Relaxed crystal structures

Mn2HfO6 (Pbcn), relaxed in r2SCAN+U:
{"group": "Pbcn", "cell": {"a": 13.615, "b": 5.197, "c": 4.975}, "sites": [["Hf", "4c", 0, 0.2161, 0.25], ["Mn", "8d", 0.1709, 0.3458, 0.836], ["O", "8d", 0.0884, 0.4303, 0.5405], ["O", "8d", 0.084, 0.0885, 0.9325], ["O", "8d", 0.261, 0.1307, 0.6684]]}
